Relaxed structures: Ge/Al0.75Ga0.25As0.375P0.5Sb0.125 on GaAs(110)

Each layer is strained to the substrate's lattice, and an alloy is one quasirandom cell.

Bulk Al0.75Ga0.25As0.375P0.5Sb0.125, strained in its (110) plane (12 Al, 6 As, 4 Ga, 8 P and 2 Sb atoms), relaxed in r2SCAN+rVV10:
32
Lattice="7.9917 0 0 0 11.302 0 0 0 7.9207" pbc="T T T"
P 6.025 4.303 0.94
Ga 3.985 5.618 0.942
Al 3.93 11.131 0.897
Al 0.065 11.273 0.938
P 1.969 4.293 0.961
Al 0.012 5.676 0.966
P 1.961 9.834 0.961
As 6.026 9.84 0.963
Al 6.099 2.872 2.806
As 0.047 1.408 2.944
Sb 3.963 1.414 2.941
P 0.03 7.07 2.936
As 3.968 7.074 2.944
Al 1.949 8.484 2.91
Al 1.906 3.009 2.974
Al 6.045 8.425 2.97
Al 0.003 0.04 5.011
P 1.955 4.298 4.989
Sb 6.015 4.283 4.978
Ga 3.859 5.719 5
Al 0.133 5.802 4.964
As 1.969 9.845 4.979
As 6.031 9.84 4.983
Ga 4 11.221 5.041
Al 1.945 2.875 6.942
Al 6.006 8.36 6.935
P 0.033 1.416 6.966
As 3.959 1.412 6.974
P 0.028 7.071 6.957
P 3.963 7.066 6.957
Ga 1.982 8.422 6.99
Al 6.039 2.737 7.073

A superlattice of the two layers (24 Al, 12 As, 8 Ga, 64 Ge, 16 P and 4 Sb atoms), relaxed in r2SCAN:
128
Lattice="7.9917 0 0 0 11.302 0 0 0 31.8287" pbc="T T T"
Ge 1.993 4.265 0.921
Ge 5.989 9.898 0.942
Ge 0.004 0.026 1.001
Ge 5.995 4.262 0.967
Ge 0.002 5.69 0.994
Ge 3.99 5.689 0.974
Ge 1.998 9.911 0.998
Ge 3.989 0.008 1.079
Ge 3.996 1.517 3.003
Ge 7.987 1.516 2.965
Ge 1.996 2.932 2.979
Ge 5.991 2.942 3.021
Ge 4 7.155 2.959
Ge 7.982 7.153 2.973
Ge 1.991 8.559 3.02
Ge 5.995 8.583 2.999
Ge 3.992 0.091 4.993
Ge 7.99 0.09 4.97
Ge 1.995 4.322 4.993
Ge 5.992 4.322 5.025
Ge 3.995 5.736 4.969
Ge 7.987 5.734 4.976
Ge 1.996 9.974 5.011
Ge 5.991 9.977 5.004
Ge 3.992 1.499 6.99
Ge 7.991 1.498 6.98
Ge 1.996 2.916 7.001
Ge 5.991 2.91 7.016
Ge 3.993 7.147 6.977
Ge 7.99 7.147 6.979
Ge 1.994 8.561 7.006
Ge 5.993 8.561 6.999
Ge 3.992 0.081 8.978
Ge 7.991 0.084 8.983
Ge 1.994 4.325 9.008
Ge 5.994 4.326 9.01
Ge 3.994 5.739 8.984
Ge 7.99 5.742 8.986
Ge 1.995 9.97 9.007
Ge 5.993 9.972 8.999
Ge 3.994 1.496 10.964
Ge 7.99 1.492 10.985
Ge 1.997 2.906 11.012
Ge 5.992 2.906 11.003
Ge 7.99 7.15 10.988
Ge 3.995 7.152 10.985
Ge 1.996 8.567 11.015
Ge 5.993 8.57 11.006
Ge 0.001 0.11 13.001
Ge 3.993 0.124 12.972
Ge 1.999 4.325 13.02
Ge 5.99 4.324 13
Ge 0 5.733 12.98
Ge 3.993 5.741 12.981
Ge 2.002 9.994 13.014
Ge 5.987 9.994 13.006
Ge 6.007 8.469 14.932
Ge 3.99 1.445 15.026
Ge 1.994 2.884 15.018
Ge 5.996 2.874 14.979
Ge 0 7.061 15.021
Ge 3.993 7.072 15.027
Ge 1.981 8.483 14.957
Ge 0.004 1.452 15.052
Al 3.933 11.096 16.846
P 6.016 4.233 16.924
P 1.968 9.777 16.94
P 1.981 4.237 16.997
Al 0.007 5.604 17.006
Ga 3.993 5.567 16.961
As 6.019 9.796 16.994
Al 0.062 11.217 16.973
Al 6.102 2.765 18.764
Sb 3.96 1.327 18.93
Al 1.957 8.402 18.894
As 0.053 1.327 18.982
Al 1.91 2.922 18.983
P 0.038 6.994 18.967
As 3.967 6.994 18.974
Al 6.043 8.326 18.973
Sb 6.016 4.201 20.932
P 1.959 4.222 20.987
Ga 3.862 5.641 21.014
Al 0.135 5.722 20.978
As 1.97 9.77 20.959
As 6.033 9.765 20.97
Ga 4.001 11.142 21.036
Al 0.005 11.261 21.027
Al 1.948 2.795 22.928
Al 6.008 8.287 22.923
P 0.035 1.342 22.968
As 3.963 1.337 22.969
Al 6.042 2.664 23.041
P 0.028 6.998 22.959
P 3.968 6.993 22.959
Ga 1.986 8.348 22.97
P 6.027 4.223 24.83
Al 3.933 11.065 24.822
P 1.972 4.218 24.852
Ga 3.988 5.539 24.853
Al 0.013 5.596 24.877
P 1.965 9.763 24.858
As 6.027 9.77 24.865
Al 0.067 11.199 24.854
Al 6.103 2.8 26.701
P 0.031 6.992 26.84
Al 1.951 8.4 26.794
As 0.047 1.336 26.854
Sb 3.967 1.341 26.88
Al 1.906 2.935 26.855
As 3.971 6.995 26.85
Al 6.048 8.34 26.857
P 1.951 4.231 28.847
Sb 6.024 4.218 28.871
Ga 3.861 5.639 28.906
Al 0.136 5.741 28.877
As 1.963 9.748 28.851
As 6.038 9.748 28.86
Al 0.005 11.238 28.899
Ga 3.998 11.099 28.961
P 0.027 1.331 30.833
Al 1.941 2.79 30.771
P 3.962 7.032 30.839
As 3.966 1.339 30.858
Al 6.044 2.646 30.944
P 0.032 7.045 30.866
Al 5.997 8.336 30.856
Ga 1.995 8.408 30.917
